Relaxed surfaces of Mg2InBO5 (Pbam)

Miller indices refer to the conventional cell with roughly a = 9.4 Å, b = 12.4 Å, c = 3.1 Å. A slab's termination, or an adsorbate's site, needn't be the most stable one. Unless it was free, the lattice is the bulk crystal's, which may come from another functional.

A (201) slab (16 B, 16 In, 32 Mg and 80 O atoms), relaxed in r2SCAN+rVV10:
144
Lattice="11.3254 0 0 0 12.5197 0 0 0 24.7714" pbc="T T F"
Mg 2.87 0.292 7.601
O 1.289 7.988 7.831
O 7.082 10.755 7.813
O 4.03 1.75 7.94
O 9.999 4.015 7.941
O 1.233 1.085 7.996
O 6.906 5.188 8
O 4.121 9.157 7.99
O 4.186 6.815 8.08
O 9.825 9.664 8.068
O 9.936 12.046 8.085
B 4.808 8.004 8.346
In 10.586 1.636 8.388
In 4.993 4.828 8.386
B 10.508 10.82 8.373
Mg 8.11 3.763 8.528
Mg 2.225 6.409 8.492
In 10.714 7.736 8.497
Mg 7.906 9.138 8.531
Mg 2.163 9.57 8.536
In 5.212 10.87 8.529
Mg 7.949 12.373 8.491
B 5.228 1.705 8.651
Mg 2.301 2.685 8.736
B 11.072 4.386 8.686
O 8.553 1.795 8.809
O 2.988 4.504 8.796
O 5.845 0.491 8.935
O 3.06 11.442 8.881
O 0.199 5.666 8.968
O 6.018 8.119 9.035
O 5.774 2.877 9.1
O 8.712 7.348 9.072
O 0.406 10.723 9.056
O 0.46 3.312 9.225
Mg 7.055 6.323 9.646
Mg 1.136 12.492 9.83
O 10.891 1.007 10.548
O 2.385 1.737 10.537
O 8.082 4.473 10.487
O 2.468 6.82 10.548
O 2.455 9.179 10.546
O 8.134 11.984 10.545
O 5.267 5.29 10.552
O 11.054 8.038 10.575
O 8.073 9.633 10.594
O 5.341 10.714 10.596
B 3.082 7.999 10.943
In 8.848 1.515 10.965
In 3.237 4.8 10.978
B 8.727 10.796 10.962
Mg 6.19 3.558 11.064
Mg 0.456 6.242 11.057
Mg 6.099 8.959 11.054
Mg 0.408 9.793 11.057
In 3.362 11.075 11.125
Mg 6.13 12.513 11.059
Mg 0.533 2.704 11.19
In 9.066 7.751 11.159
B 3.555 1.734 11.275
B 9.23 4.517 11.253
O 4.166 0.547 11.629
O 6.885 1.8 11.554
O 9.845 3.329 11.637
O 1.284 4.473 11.598
O 6.999 7.239 11.647
O 1.3 11.553 11.625
O 4.141 2.93 11.66
O 9.819 5.7 11.656
O 4.242 8.037 11.681
O 9.896 10.743 11.691
Mg 5.342 6.258 12.357
Mg 10.87 12.518 12.414
O 9.213 0.979 13.125
O 0.644 1.777 13.09
O 6.316 4.483 13.081
O 3.586 5.293 13.146
O 0.721 6.807 13.142
O 0.746 9.189 13.111
O 6.367 9.589 13.135
O 6.393 11.96 13.115
O 9.326 8.06 13.218
O 3.602 10.733 13.174
B 1.332 7.994 13.497
B 6.982 10.777 13.518
In 7.146 1.492 13.612
In 1.525 4.815 13.647
Mg 4.354 8.964 13.581
Mg 10.113 2.699 13.717
Mg 4.478 3.533 13.714
Mg 10.081 6.253 13.712
Mg 10.022 9.818 13.707
Mg 4.431 12.502 13.715
B 1.804 1.739 13.829
B 7.485 4.536 13.809
In 7.364 7.775 13.807
In 1.65 11.06 13.793
O 2.418 0.56 14.224
O 5.158 1.778 14.197
O 2.431 2.919 14.225
O 8.139 3.373 14.177
O 10.871 4.454 14.176
O 8.078 5.724 14.227
O 5.321 7.266 14.224
O 2.501 7.997 14.234
O 10.945 11.549 14.219
O 8.13 10.733 14.284
Mg 3.75 6.232 14.941
Mg 9.156 0.064 15.125
O 4.426 9.572 15.546
O 7.5 1.088 15.7
O 10.193 1.859 15.736
O 4.48 4.463 15.715
O 10.438 9.137 15.671
O 10.367 6.751 15.836
O 4.687 11.926 15.803
O 1.826 5.182 15.89
O 7.659 8.055 15.962
Mg 2.586 8.945 16.035
O 1.899 10.764 15.975
B 10.984 7.965 16.12
B 5.139 10.646 16.086
Mg 8.306 2.878 16.241
Mg 2.724 3.311 16.235
In 11 4.61 16.243
Mg 8.102 10.023 16.243
Mg 2.661 0.149 16.279
In 5.498 1.476 16.275
Mg 8.263 6.113 16.28
B 0.079 1.744 16.425
B 5.704 4.56 16.398
In 5.626 7.896 16.383
In 11.219 11.088 16.386
O 0.7 0.555 16.692
O 6.387 3.404 16.703
O 6.276 5.786 16.687
O 0.766 2.897 16.782
O 3.654 7.345 16.775
O 0.857 8.01 16.832
O 6.213 10.275 16.831
O 9.306 11.447 16.772
O 3.597 1.728 16.941
O 9.13 4.496 16.959
Mg 2.016 6.552 17.171

A (201) slab (16 B, 16 In, 32 Mg and 80 O atoms), relaxed in r2SCAN+rVV10 with the first 60 atoms held:
144
Lattice="11.3254 0 0 0 12.5197 0 0 0 24.0756" pbc="T T F"
O 1.368 0.972 10.527
O 4.119 1.797 10.474
O 9.782 4.463 10.474
O 7.031 5.288 10.527
O 4.21 6.82 10.534
O 4.18 9.19 10.514
O 9.843 9.59 10.514
O 9.873 11.96 10.534
O 1.447 8.051 10.579
O 7.109 10.728 10.579
B 4.8 8.012 10.925
B 10.463 10.768 10.925
In 10.61 1.48 11.022
In 4.947 4.78 11.022
Mg 7.811 8.971 11.044
Mg 2.148 9.809 11.044
Mg 7.868 0 11.082
Mg 2.262 2.711 11.12
Mg 7.925 3.549 11.12
Mg 2.205 6.26 11.082
In 10.789 7.74 11.141
In 5.126 11.04 11.141
B 5.272 1.752 11.238
B 10.935 4.508 11.238
O 5.863 0.56 11.629
O 8.626 1.791 11.585
O 5.893 2.93 11.65
O 0.23 3.33 11.65
O 2.964 4.468 11.585
O 0.2 5.7 11.629
O 8.705 7.232 11.637
O 3.042 11.547 11.637
O 5.954 8.057 11.69
O 0.291 10.723 11.69
Mg 1.341 0 12.386
Mg 7.003 6.26 12.386
O 10.965 0.972 13.135
O 2.39 1.797 13.081
O 8.053 4.463 13.081
O 5.302 5.288 13.135
O 2.482 6.82 13.142
O 2.451 9.19 13.122
O 8.114 9.59 13.122
O 8.144 11.96 13.142
O 11.043 8.051 13.187
O 5.381 10.728 13.187
B 3.072 8.012 13.533
B 8.734 10.768 13.533
In 8.881 1.48 13.63
In 3.218 4.78 13.63
Mg 6.139 0 13.69
Mg 0.533 2.711 13.727
Mg 6.196 3.549 13.727
Mg 0.476 6.26 13.69
In 9.06 7.74 13.749
Mg 6.082 8.971 13.652
Mg 0.419 9.809 13.652
In 3.397 11.04 13.749
B 3.544 1.752 13.846
B 9.206 4.508 13.846
Mg 4.694 0.327 7.594
Mg 10.356 5.933 7.594
O 3.163 8.024 7.769
O 8.826 10.755 7.769
O 5.807 1.833 7.938
O 0.145 4.427 7.938
O 3.033 1.081 7.972
O 8.696 5.179 7.972
O 5.992 6.785 8.002
O 5.925 9.132 7.992
O 0.263 9.648 7.992
O 0.33 11.995 8.002
B 6.608 7.976 8.316
B 0.945 10.804 8.316
In 1.051 1.432 8.422
In 6.713 4.828 8.422
Mg 4.015 6.425 8.507
In 1.302 7.888 8.523
Mg 9.656 9.173 8.522
Mg 3.993 9.606 8.522
In 6.965 10.891 8.523
Mg 9.678 12.354 8.507
B 7.022 1.739 8.595
B 1.359 4.52 8.595
Mg 3.98 2.73 8.691
Mg 9.642 3.529 8.691
O 10.368 1.743 8.787
O 4.705 4.517 8.787
O 7.623 0.53 8.88
O 1.96 5.73 8.88
O 10.501 7.324 8.854
O 4.838 11.455 8.854
O 7.651 2.919 8.978
O 1.988 3.341 8.978
O 7.821 8.055 8.998
O 2.158 10.724 8.998
Mg 8.658 6.291 9.88
Mg 2.995 12.489 9.88
O 6.896 1.784 14.124
O 1.234 4.476 14.124
O 7.04 7.244 14.138
O 1.378 11.535 14.138
O 4.152 0.551 14.165
O 4.207 2.91 14.163
O 9.869 3.349 14.163
O 9.815 5.709 14.165
O 4.244 8.047 14.222
O 9.907 10.733 14.222
Mg 10.952 0.06 15.18
Mg 5.29 6.2 15.18
O 0.537 9.185 15.559
O 6.2 9.595 15.559
O 9.26 1.072 15.674
O 0.598 1.838 15.676
O 6.261 4.422 15.676
O 3.597 5.188 15.674
O 0.752 6.822 15.729
O 6.415 11.958 15.729
O 9.347 8.032 15.89
O 3.684 10.747 15.89
B 1.267 8.093 16.031
B 6.93 10.686 16.031
Mg 4.266 8.806 16.193
Mg 9.928 9.974 16.193
Mg 4.391 0.141 16.253
In 7.238 1.461 16.252
Mg 10.126 2.878 16.257
Mg 4.463 3.382 16.257
In 1.575 4.798 16.252
Mg 10.053 6.118 16.253
B 1.828 1.744 16.351
B 7.49 4.516 16.351
In 7.353 7.834 16.376
In 1.691 10.946 16.376
O 2.431 0.539 16.601
O 8.094 5.721 16.601
O 2.508 2.906 16.662
O 8.171 3.354 16.662
O 2.402 8.358 16.698
O 8.065 10.421 16.698
O 5.461 7.347 16.776
O 11.124 11.432 16.776
O 5.328 1.74 16.867
O 10.991 4.52 16.867

A (001) slab (16 B, 16 In, 32 Mg and 80 O atoms), relaxed in r2SCAN+rVV10:
144
Lattice="9.4396 0 0 0 12.5197 0 0 0 26.8553" pbc="T T F"
O 0.793 1.767 7.058
O 8.647 10.752 7.058
Mg 0 0 7.305
O 8.365 5.128 7.304
O 1.074 7.392 7.304
Mg 9.362 3.472 7.417
Mg 0.078 9.048 7.417
Mg 0 6.26 8.599
O 8.013 0.446 8.677
In 2.084 1.652 8.682
O 3.342 3.299 8.733
O 1.208 4.382 8.72
B 2.602 4.478 8.749
In 6.958 4.866 8.685
In 2.481 7.653 8.685
B 6.837 8.042 8.749
O 8.231 8.138 8.72
O 6.097 9.22 8.733
In 7.356 10.868 8.682
O 1.426 12.074 8.677
O 5.885 1.564 8.771
B 7.245 1.622 8.75
O 7.946 2.815 8.799
O 1.494 9.704 8.799
B 2.195 10.898 8.75
O 3.555 10.956 8.771
O 3.276 5.656 8.854
O 6.164 6.863 8.854
Mg 4.72 0 9.13
Mg 4.74 2.721 10.168
O 5.633 4.451 10.185
Mg 4.72 6.26 10.195
O 3.807 8.069 10.185
Mg 4.7 9.798 10.168
O 3.625 1.017 10.321
O 0.84 1.809 10.327
O 8.422 5.284 10.329
O 1.017 7.236 10.329
O 8.6 10.711 10.327
O 5.815 11.502 10.321
Mg 0 0 10.361
Mg 0.013 3.569 10.387
Mg 9.426 8.95 10.387
O 5.96 1.775 11.845
O 3.389 3.344 11.838
In 6.95 4.78 11.823
Mg 0 6.26 11.842
In 2.49 7.739 11.823
O 6.05 9.175 11.838
O 3.479 10.745 11.845
O 8.065 0.55 11.87
In 2.23 1.512 11.882
B 7.343 1.739 11.873
O 8.078 2.922 11.908
O 1.263 4.468 11.878
B 2.648 4.523 11.855
O 3.364 5.711 11.856
O 6.076 6.809 11.856
B 6.792 7.997 11.855
O 8.177 8.051 11.878
O 1.361 9.598 11.908
B 2.097 10.781 11.873
In 7.209 11.008 11.882
O 1.375 11.97 11.87
Mg 4.72 0 11.96
O 3.7 0.978 13.436
Mg 4.769 2.71 13.382
O 5.621 4.461 13.395
O 8.42 5.282 13.42
Mg 4.72 6.26 13.394
O 1.02 7.238 13.42
O 3.819 8.059 13.395
Mg 4.671 9.81 13.382
O 5.74 11.542 13.436
Mg 0 0 13.462
O 0.901 1.799 13.46
Mg 0.049 3.55 13.474
Mg 9.391 8.97 13.474
O 8.539 10.721 13.46
O 3.359 3.338 14.947
Mg 0 6.26 14.895
O 6.081 9.182 14.947
Mg 4.72 0 15.013
O 8.083 0.549 14.999
In 2.23 1.479 15.032
B 7.368 1.737 15.001
O 5.983 1.791 14.977
O 8.109 2.915 15.017
O 1.24 4.485 15.01
B 2.623 4.521 14.982
In 6.95 4.748 14.973
O 3.345 5.71 14.985
O 6.095 6.81 14.985
In 2.489 7.772 14.973
B 6.817 7.998 14.982
O 8.199 8.035 15.01
O 1.33 9.604 15.017
O 3.457 10.728 14.977
B 2.072 10.783 15.001
In 7.21 11.04 15.032
O 1.356 11.971 14.999
O 3.702 0.976 16.527
Mg 4.733 2.691 16.468
O 5.559 4.451 16.529
O 8.344 5.242 16.535
Mg 4.72 6.26 16.495
O 1.095 7.277 16.535
O 3.88 8.068 16.529
Mg 4.707 9.829 16.468
O 5.737 11.543 16.527
Mg 0 0 16.661
O 0.913 1.809 16.671
Mg 0.02 3.538 16.687
Mg 9.419 8.981 16.687
O 8.527 10.71 16.671
Mg 0 6.26 17.725
O 7.995 0.603 18.001
O 1.444 11.916 18.001
B 7.322 1.782 18.106
O 5.928 1.878 18.136
O 8.062 2.96 18.122
O 3.226 3.444 18.057
B 2.525 4.638 18.105
O 1.165 4.696 18.084
O 8.275 7.824 18.084
B 6.915 7.882 18.105
O 6.214 9.075 18.057
O 1.377 9.559 18.122
O 3.511 10.642 18.136
B 2.117 10.738 18.106
In 2.239 1.393 18.171
In 6.804 4.608 18.173
O 3.293 5.814 18.178
O 6.146 6.706 18.178
In 2.636 7.912 18.173
In 7.201 11.126 18.171
Mg 4.72 0 18.257
Mg 4.642 2.788 19.438
Mg 4.797 9.732 19.438
O 3.646 1.132 19.551
Mg 4.72 6.26 19.55
O 5.794 11.388 19.551
O 5.513 4.493 19.797
O 3.927 8.027 19.797

A (111) slab (16 B, 16 In, 32 Mg and 80 O atoms), relaxed in r2SCAN+rVV10:
144
Lattice="9.9446 0 0 0.9844 12.8671 0 0 0 26.5949" pbc="T T F"
O 10.592 9.059 7.078
In 1.62 7.349 7.391
B 1.396 10.088 7.722
O 3.427 12.829 7.691
O 10.664 11.265 7.85
O 9.857 6.387 8.029
O 7.993 9.92 8.141
O 5.532 5.828 8.172
Mg 8.864 8.207 8.237
O 2.626 9.797 8.242
Mg 3.343 1.522 8.438
In 0.611 0.232 8.501
B 6.041 6.983 8.581
O 4.215 3.169 8.674
O 5.286 8.155 8.668
Mg 3.906 5.074 8.898
O 2.722 6.749 8.927
O 9.554 3.374 9.042
O 7.395 7.041 9.019
Mg 8.966 11.39 8.961
Mg 8.16 5.062 9.098
Mg 3.764 11.451 9.087
O 1.544 1.977 9.384
B 0.918 3.234 9.404
In 6.392 9.794 9.352
O 8.758 0.367 9.511
Mg 3.53 8.488 9.66
O 4.187 0.223 9.81
O 1.702 4.283 9.853
Mg 8.149 2.201 9.96
O 7.022 3.789 10.046
In 0.812 6.198 10.037
O 9.841 8.229 10.087
O 7.18 11.765 10.066
B 5.519 0.104 10.18
O 4.489 10.149 10.413
O 2.457 12.177 10.415
In 5.143 3.072 10.531
B 10.513 9.319 10.633
O 6.225 1.189 10.669
O 9.796 10.514 10.698
O 4.326 5.166 10.937
O 8.898 5.612 10.972
Mg 7.936 7.375 11.058
O 1.867 9.178 11.06
Mg 2.528 0.903 11.159
O 7.135 9.138 11.187
B 4.984 6.283 11.418
O 4.257 7.481 11.437
In 10.56 12.477 11.424
O 3.413 2.559 11.66
Mg 2.54 4.373 11.8
O 8.705 2.484 11.912
Mg 7.399 4.389 11.913
O 6.285 6.264 11.876
Mg 2.972 10.808 11.895
Mg 7.974 10.808 11.863
O 1.624 6.187 11.956
O 0.771 1.255 12.283
B 10.019 2.463 12.327
In 5.345 9.18 12.25
O 8.825 12.487 12.536
Mg 2.458 7.839 12.594
Mg 7.015 1.389 12.688
O 4.174 12.439 12.678
O 6.024 3.141 12.779
O 0.752 3.577 12.776
In 9.817 5.605 12.99
O 8.774 7.538 13.028
O 6.176 11.1 12.991
B 5.494 12.307 13.07
O 1.525 11.487 13.239
O 3.498 9.449 13.356
B 9.473 8.629 13.525
O 5.208 0.531 13.567
In 4.166 2.464 13.605
O 8.791 9.835 13.604
O 3.286 4.492 13.819
O 7.958 4.928 13.816
Mg 6.968 6.679 13.906
O 0.849 8.497 13.917
Mg 1.58 0.229 14.001
O 6.142 8.449 14.059
B 3.964 5.606 14.268
O 3.268 6.814 14.312
In 9.622 11.756 14.345
O 2.414 1.882 14.639
O 7.697 1.804 14.719
Mg 6.584 3.68 14.682
O 5.277 5.585 14.682
Mg 2.05 10.128 14.7
Mg 6.993 10.128 14.732
Mg 1.498 3.696 14.795
O 0.625 5.51 14.935
O 9.726 0.588 15.158
B 8.999 1.785 15.177
In 4.407 8.459 15.171
Mg 1.51 7.166 15.436
O 7.832 11.797 15.407
Mg 6.047 0.694 15.537
O 3.155 11.758 15.534
O 5.085 2.456 15.623
O 9.657 2.903 15.658
O 7.758 6.879 15.926
O 5.171 10.422 15.897
B 4.454 11.617 15.962
In 8.839 4.996 16.064
O 2.566 8.759 16.18
O 10.478 10.787 16.182
B 8.464 7.964 16.415
O 6.961 4.28 16.549
O 7.787 9.171 16.529
O 5.126 12.707 16.508
In 3.226 1.871 16.558
Mg 5.834 5.868 16.634
O 2.336 3.785 16.742
O 9.796 7.846 16.785
Mg 1.492 12.448 16.935
O 5.224 7.701 17.084
B 3.121 4.834 17.191
O 2.494 6.091 17.211
In 8.575 11.142 17.243
Mg 5.823 3.006 17.497
Mg 1.258 9.485 17.508
O 6.588 1.027 17.576
O 4.429 4.694 17.553
Mg 6.001 9.545 17.634
O 1.316 1.32 17.668
Mg 10.076 2.995 17.697
O 9.767 4.899 17.921
O 9.681 12.78 17.927
B 7.942 1.086 18.013
In 3.427 7.837 18.094
Mg 0.695 6.546 18.157
O 8.451 2.241 18.423
O 2.397 11.139 18.353
Mg 6.103 12.728 18.358
O 6.974 11.016 18.454
O 4.126 1.681 18.566
O 4.303 9.671 18.744
O 1.595 8.107 18.904
B 3.627 10.847 18.872
In 2.418 0.72 19.204
O 4.375 11.877 19.517

A (101) slab (16 B, 16 In, 32 Mg and 80 O atoms), relaxed in r2SCAN+rVV10 with the first 53 atoms held:
144
Lattice="9.9446 0 0 0 12.5197 0 0 0 26.1394" pbc="T T F"
O 7.023 5.288 10.913
O 7.112 10.728 10.942
Mg 3.003 0 11.229
Mg 7.976 0 11.229
Mg 7.911 8.971 11.207
Mg 8.041 3.549 11.25
O 8.84 1.791 11.515
O 8.929 7.232 11.545
O 4.199 1.797 11.625
O 4.268 9.19 11.648
O 4.303 6.82 11.659
In 5.141 4.78 11.937
B 4.975 8.012 11.882
In 5.346 11.04 12.005
B 5.512 1.752 12.06
O 6.184 0.56 12.283
O 6.219 2.93 12.295
O 6.288 8.057 12.318
O 1.558 0.972 12.398
O 1.647 8.051 12.427
Mg 2.576 2.711 12.735
Mg 2.511 6.26 12.714
Mg 7.484 6.26 12.714
Mg 2.446 9.809 12.692
O 3.375 4.468 13
O 3.464 11.547 13.03
O 8.679 4.463 13.11
O 8.748 9.59 13.133
O 8.783 11.96 13.144
In 9.622 1.48 13.422
B 9.455 10.768 13.367
B 0.048 4.508 13.545
In 9.826 7.74 13.49
O 0.755 3.33 13.78
O 0.72 5.7 13.768
O 0.824 10.723 13.802
O 6.038 5.288 13.883
O 6.128 10.728 13.912
Mg 2.019 0 14.199
Mg 6.991 0 14.199
Mg 7.056 3.549 14.22
Mg 6.927 8.971 14.177
O 7.855 1.791 14.485
O 7.944 7.232 14.515
O 3.214 1.797 14.595
O 3.318 6.82 14.629
O 3.284 9.19 14.618
In 4.157 4.78 14.907
B 3.99 8.012 14.852
B 4.528 1.752 15.03
In 4.361 11.04 14.975
O 5.2 0.56 15.253
O 5.235 2.93 15.264
O 0.782 3.93 7.104
O 0.951 12.134 7.195
O 0.989 9.694 7.305
B 1.676 10.934 7.421
In 1.502 1.731 7.531
B 2.026 4.363 7.475
In 1.645 7.636 7.613
O 2.921 3.301 7.746
O 2.456 5.677 7.677
O 8.091 10.767 7.804
O 2.969 10.979 7.845
O 7.886 5.215 8.059
Mg 9.087 3.73 8.29
Mg 9.008 9.171 8.337
Mg 9.043 12.392 8.273
O 9.648 1.789 8.491
Mg 3.9 0.036 8.578
O 9.844 7.378 8.639
O 5.141 1.57 8.69
O 5.276 9.21 8.723
O 5.335 6.851 8.827
In 6.148 4.815 8.928
B 5.998 8.04 8.933
In 6.458 10.91 8.997
B 6.458 1.637 9.081
O 7.201 0.46 9.239
O 7.339 8.154 9.312
O 2.47 1.054 9.417
O 7.075 2.841 9.359
O 2.633 8.047 9.365
Mg 3.516 9.791 9.585
Mg 3.648 2.721 9.661
Mg 3.565 6.295 9.659
Mg 8.415 6.319 9.653
O 4.393 4.483 9.946
O 9.704 4.472 10.136
O 4.494 11.53 10.087
O 9.76 9.64 10.234
O 9.813 11.991 10.168
B 0.546 10.805 10.421
In 0.632 1.53 10.458
In 0.866 7.741 10.542
B 1.073 4.528 10.554
O 1.774 3.343 10.775
O 1.748 5.719 10.772
O 1.862 10.753 10.814
O 0.591 0.953 15.315
O 5.3 8.058 15.262
O 0.633 8.048 15.431
Mg 1.56 2.683 15.644
Mg 6.638 6.242 15.594
Mg 1.48 9.809 15.604
Mg 1.502 6.255 15.653
O 2.376 4.469 15.937
O 2.518 11.532 15.951
O 7.66 4.501 16.113
O 7.71 9.588 16.131
O 7.755 11.948 16.132
B 8.423 10.77 16.346
In 8.58 1.489 16.513
B 8.989 4.55 16.504
O 9.728 3.402 16.653
In 8.869 7.829 16.666
O 9.652 5.749 16.774
O 9.746 10.668 16.756
O 5.014 5.177 16.963
Mg 5.917 8.969 16.984
O 5.184 10.767 17.036
Mg 5.946 3.374 17.129
Mg 5.954 0.161 17.151
Mg 0.996 12.507 17.216
O 6.961 7.28 17.336
O 6.844 1.798 17.522
O 2.384 9.112 17.456
O 2.285 1.955 17.555
O 2.435 6.729 17.695
B 3.067 7.973 17.787
In 3.006 4.541 17.903
B 3.585 1.795 18.02
In 3.38 11.134 17.952
O 4.213 0.591 18.109
O 9.686 1.075 18.184
Mg 5.494 6.542 18.17
O 4.38 8.068 18.194
O 4.294 2.96 18.32
Mg 0.659 9.756 18.413
Mg 0.62 2.727 18.453
Mg 0.63 6.262 18.533
O 9.779 8.028 18.558
O 1.621 11.374 18.823
O 1.291 4.489 19.046
